Relaxed structures from a DFT study of perovskite CaZrO3; (001) film at -1% biaxial strain

They can include metastable forms, forms that only their symmetry keeps from distorting, and reference structures, such as a clean host or a free molecule. Many lattices were held, and may come from another functional. Learned potentials proposed many of the starting structures, and made any amorphous part.

A crystal, started in the perovskite structure (CaZrO3), relaxed in PBEsol while clamped as a (001) film:
{"group": "P2_1/m", "cell": {"a": 5.54, "b": 7.902, "c": 5.734, "beta": 91.01}, "sites": [["Ca", "2e", 0.0162, 0.25, 0.5532], ["Ca", "2e", 0.488, 0.25, 0.0528], ["O", "2e", 0.1118, 0.75, 0.046], ["O", "2e", 0.388, 0.75, 0.5414], ["O", "4f", 0.1966, 0.0608, 0.3006], ["O", "4f", 0.3027, 0.0572, 0.8002], ["Zr", "2a", 0, 0, 0], ["Zr", "2d", 0.5, 0, 0.5]]}

A crystal, started in the perovskite structure (CaZrO3), relaxed in r2SCAN+rVV10 while clamped as a (001) film:
{"group": "P2_1/m", "cell": {"a": 5.551, "b": 7.919, "c": 5.746, "beta": 91.01}, "sites": [["Ca", "2e", 0.0157, 0.25, 0.5534], ["Ca", "2e", 0.4884, 0.25, 0.053], ["O", "2e", 0.1111, 0.75, 0.0456], ["O", "2e", 0.3887, 0.75, 0.5411], ["O", "4f", 0.1959, 0.0601, 0.3011], ["O", "4f", 0.3034, 0.0567, 0.8007], ["Zr", "2a", 0, 0, 0], ["Zr", "2d", 0.5, 0, 0.5]]}

A crystal, started in the perovskite structure (CaZrO3), relaxed in LDA while clamped as a (001) film:
{"group": "P2_1/m", "cell": {"a": 5.484, "b": 7.83, "c": 5.689, "beta": 91.04}, "sites": [["Ca", "2e", 0.0173, 0.25, 0.5554], ["Ca", "2e", 0.4871, 0.25, 0.055], ["O", "2e", 0.1149, 0.75, 0.0481], ["O", "2e", 0.3849, 0.75, 0.5432], ["O", "4f", 0.1956, 0.0627, 0.3013], ["O", "4f", 0.3037, 0.0588, 0.801], ["Zr", "2a", 0, 0, 0], ["Zr", "2d", 0.5, 0, 0.5]]}
